Relaxed crystal structures

CdTi2O5 (Cmcm), relaxed in HSE06:
{"group": "Cmcm", "cell": {"a": 3.704, "b": 10.863, "c": 11.611}, "sites": [["Cd", "4c", 0, 0.0872, 0.25], ["Ti", "8f", 0, 0.2097, 0.598], ["O", "4c", 0, 0.7079, 0.25], ["O", "8f", 0, 0.0592, 0.6239], ["O", "8f", 0, 0.2362, 0.0729]]}

CdZr2O5 (Cmcm), relaxed in HSE06:
{"group": "Cmcm", "cell": {"a": 3.97, "b": 10.654, "c": 10.988}, "sites": [["Cd", "4c", 0, 0.1839, 0.25], ["Zr", "8f", 0, 0.1355, 0.5661], ["O", "4c", 0, 0.7963, 0.25], ["O", "8f", 0, -0.0457, 0.6051], ["O", "8f", 0, 0.3078, 0.0566]]}

HgTi2O5 (Cmcm), relaxed in HSE06:
{"group": "Cmcm", "cell": {"a": 3.678, "b": 11.159, "c": 11.729}, "sites": [["Hg", "4c", 0, 0.0788, 0.25], ["Ti", "8f", 0, 0.2124, 0.5984], ["O", "4c", 0, 0.71, 0.25], ["O", "8f", 0, 0.0653, 0.6236], ["O", "8f", 0, 0.2354, 0.0715]]}

HgZr2O5 (Cmcm), relaxed in HSE06:
{"group": "Cmcm", "cell": {"a": 3.963, "b": 10.713, "c": 11.186}, "sites": [["Hg", "4c", 0, 0.1765, 0.25], ["Zr", "8f", 0, 0.1368, 0.5668], ["O", "4c", 0, 0.8054, 0.25], ["O", "8f", 0, -0.0452, 0.6014], ["O", "8f", 0, 0.3083, 0.0527]]}

CdTi2O5 (Cmcm), relaxed in r2SCAN:
{"group": "Cmcm", "cell": {"a": 3.707, "b": 10.808, "c": 11.628}, "sites": [["Cd", "4c", 0, 0.0902, 0.25], ["Ti", "8f", 0, 0.2079, 0.5976], ["O", "4c", 0, 0.7114, 0.25], ["O", "8f", 0, 0.0552, 0.6227], ["O", "8f", 0, 0.2361, 0.0737]]}
